Relaxed surfaces of LiInS2 (I-42d)

Miller indices refer to the conventional cell with roughly a = 5.7 Å, c = 10.9 Å. A slab's termination, or an adsorbate's site, needn't be the most stable one. Unless it was free, the lattice is the bulk crystal's, which may come from another functional.

A (110) slab (6 In, 6 Li and 12 S atoms), relaxed in r2SCAN+rVV10:
24
Lattice="6.8833 0 0 -2.2201 6.5154 0 0 0 24.4172" pbc="T T F"
S 3.508 2.551 6.995
S -1.089 5.691 7.152
Li 5.692 3.279 7.416
In 3.202 0.344 7.64
Li 2.423 3.229 9.029
S 0.125 2.397 9.223
In 4.654 6.443 9.199
S 2.337 5.616 9.252
S 3.484 2.377 11.119
In -1.066 3.189 11.243
S -1.037 5.661 11.228
Li 1.247 6.464 11.257
In 2.376 3.189 13.174
S 2.405 5.661 13.189
Li -2.194 6.464 13.161
S 0.042 2.377 13.298
S 3.567 2.397 15.194
S -1.105 5.616 15.165
In 1.213 6.443 15.218
Li -1.018 3.229 15.389
In 6.644 0.344 16.777
Li 2.251 3.279 17.001
S 2.353 5.691 17.265
S 0.067 2.551 17.422

A (101) slab (6 In, 6 Li and 12 S atoms), relaxed in r2SCAN+rVV10 with the first 10 atoms held:
24
Lattice="5.6655 0 0 -2.8328 6.2733 0 0 0 28.9122" pbc="T T F"
S 1.416 5.583 11.632
Li 2.833 3.715 12.225
S 1.46 1.827 12.857
Li 0 6.212 13.489
S -1.416 4.344 14.082
In 0 2.436 14.753
S 4.205 0.548 15.384
In 2.833 4.933 16.016
S 1.416 3.025 16.687
Li 2.833 1.157 17.28
Li 2.879 5.902 7.532
S 1.232 4.363 7.592
Li 2.553 2.728 8.63
S 1.451 0.653 9.06
In 0.098 4.97 9.619
S 4.222 3.128 10.313
In -0.021 1.221 10.979
S -1.415 5.568 17.928
Li -0.008 3.737 18.563
S 4.315 1.774 19.113
In 2.803 6.045 19.903
In 2.455 2.18 20.605
S 1.269 4.265 20.578
S 1.407 0.399 21.769

A (102) slab (12 In, 12 Li and 24 S atoms), relaxed in r2SCAN+rVV10:
48
Lattice="5.6655 0 0 0 15.9284 0 0 0 24.356" pbc="T T F"
S 1.348 11.892 6.914
S 1.357 7.886 6.966
S 1.471 15.876 7.076
S 1.404 3.92 7.225
Li 2.584 9.863 7.257
Li 2.668 6.032 7.373
In 2.528 13.728 7.663
In 2.557 1.927 7.882
In 0.118 7.966 8.978
Li 0.085 11.824 8.96
S 4.269 9.952 9.054
Li 0.059 15.858 9.102
S 4.201 6.007 9.231
S 4.388 13.897 9.228
In 0.02 4.103 9.28
S 4.413 1.924 9.401
S 1.464 11.922 11.043
In 2.891 9.86 11.076
S 1.546 15.908 11.081
Li 2.834 5.982 11.241
S 1.389 7.924 11.155
S 1.497 3.932 11.25
In 2.956 13.855 11.267
Li 2.931 1.984 11.367
Li 0.098 11.881 12.989
In 0.123 0.01 13.089
Li 0.002 7.883 13.115
S 4.329 9.933 13.106
S 4.222 5.941 13.201
S 4.296 1.943 13.313
In 0.059 4.005 13.28
S 4.379 13.885 13.275
S 1.581 11.941 14.955
S 1.369 7.858 15.125
In 2.853 9.762 15.076
S 1.555 15.896 15.128
S 1.436 3.913 15.302
Li 2.892 13.935 15.254
Li 2.918 2.041 15.396
In 2.951 5.899 15.378
In 5.39 11.938 16.474
In 5.361 0.137 16.693
Li 5.5 7.833 16.984
Li 5.417 4.002 17.099
S 4.236 9.945 17.131
S 4.304 13.917 17.28
S 4.18 1.973 17.442
S 4.189 5.979 17.39

A (111) slab (12 In, 12 Li and 24 S atoms), relaxed in r2SCAN+rVV10 with the first 18 atoms held:
48
Lattice="8.0122 0 0 -4.0061 11.8899 0 0 0 25.7139" pbc="T T F"
S 1.972 9.233 10.942
S -1.972 9.212 11
Li 0 10.54 11.443
In 4.006 10.54 11.443
S -0.031 5.902 11.943
S 4.037 5.923 11.885
Li -2.003 7.23 12.385
In 2.003 7.23 12.385
S 1.972 2.613 12.828
S 6.04 2.592 12.886
Li 0 3.92 13.328
In 4.006 3.92 13.328
S 0.031 11.193 13.771
S 3.975 11.172 13.829
In 2.003 0.61 14.271
Li 6.009 0.61 14.271
S -2.034 7.883 14.714
S 2.034 7.862 14.772
Li 4.139 9.856 6.743
S -1.858 10.968 7.265
S 4.086 7.733 7.725
S 0.079 7.251 8.088
In -1.859 8.723 8.581
In 1.931 1.072 8.725
S 1.891 3.666 8.719
Li 4.003 5.473 8.836
Li 2.086 8.267 8.793
S 5.931 3.983 8.927
In -0.028 5.208 9.497
S 7.7 0.45 9.751
S 3.847 0.796 10.286
In 5.947 2.1 10.447
Li 2.845 2.969 10.714
In -0.022 9.175 15.206
S 0.331 4.735 15.35
Li 4.054 9.156 15.322
S 4.105 4.612 15.685
Li 2.191 5.928 16.07
In -1.749 5.796 16.182
S 5.949 1.309 16.589
S 1.872 1.45 16.694
Li 4.003 2.63 16.999
In -0.178 2.943 16.975
In 2.195 10.921 17.404
S 0.019 9.855 17.579
S 4.137 9.68 17.671
Li -2.052 11.138 17.682
S -1.353 4.635 18.373
